Relaxed structures: Fm-3m Ir(100) on P-4m2 InGaP2(112) [zincblende (110)]

6 cells of Ir(100) on 1 of InGaP2(112), with [011] along [1-10]; the film is strained by +4.0% and −1.3% in the plane and −1.0% along its normal. The learned potential PET-MAD placed the film on the substrate, for up to three pairs of terminations. DFT then relaxed up to 6 Å on each side of the interface, with the rest of the substrate held and the rest of the film rigid, and the same atoms of each slab alone.

The strained slab of Fm-3m Ir(100) alone (Ir42), relaxed in r2SCAN+rVV10:
42
Lattice="5.6352 0 0 0 8.0219 0 0 0 25.6" pbc="T T F"
Ir 1.961 2.33 7.184
Ir 4.778 2.33 7.184
Ir 1.961 5.004 7.184
Ir 4.778 5.004 7.184
Ir 1.961 7.678 7.184
Ir 4.778 7.678 7.184
Ir 0.55 0.996 8.982
Ir 3.368 0.996 8.982
Ir 0.55 3.67 8.982
Ir 3.368 3.67 8.982
Ir 0.55 6.343 8.982
Ir 3.368 6.343 8.982
Ir 1.957 2.334 10.892
Ir 4.774 2.334 10.892
Ir 1.957 5.008 10.892
Ir 4.774 5.008 10.892
Ir 1.957 7.682 10.892
Ir 4.774 7.682 10.892
Ir 0.547 0.998 12.799
Ir 3.365 0.998 12.799
Ir 0.547 3.672 12.799
Ir 3.365 3.672 12.799
Ir 0.547 6.346 12.799
Ir 3.365 6.346 12.799
Ir 1.958 2.334 14.71
Ir 4.775 2.334 14.71
Ir 1.958 5.008 14.71
Ir 4.775 5.008 14.71
Ir 1.958 7.682 14.71
Ir 4.775 7.682 14.71
Ir 0.55 0.996 16.619
Ir 3.368 0.996 16.619
Ir 0.55 3.67 16.619
Ir 3.368 3.67 16.619
Ir 0.55 6.343 16.619
Ir 3.368 6.343 16.619
Ir 1.961 2.33 18.416
Ir 4.778 2.33 18.416
Ir 1.961 5.004 18.416
Ir 4.778 5.004 18.416
Ir 1.961 7.678 18.416
Ir 4.778 7.678 18.416
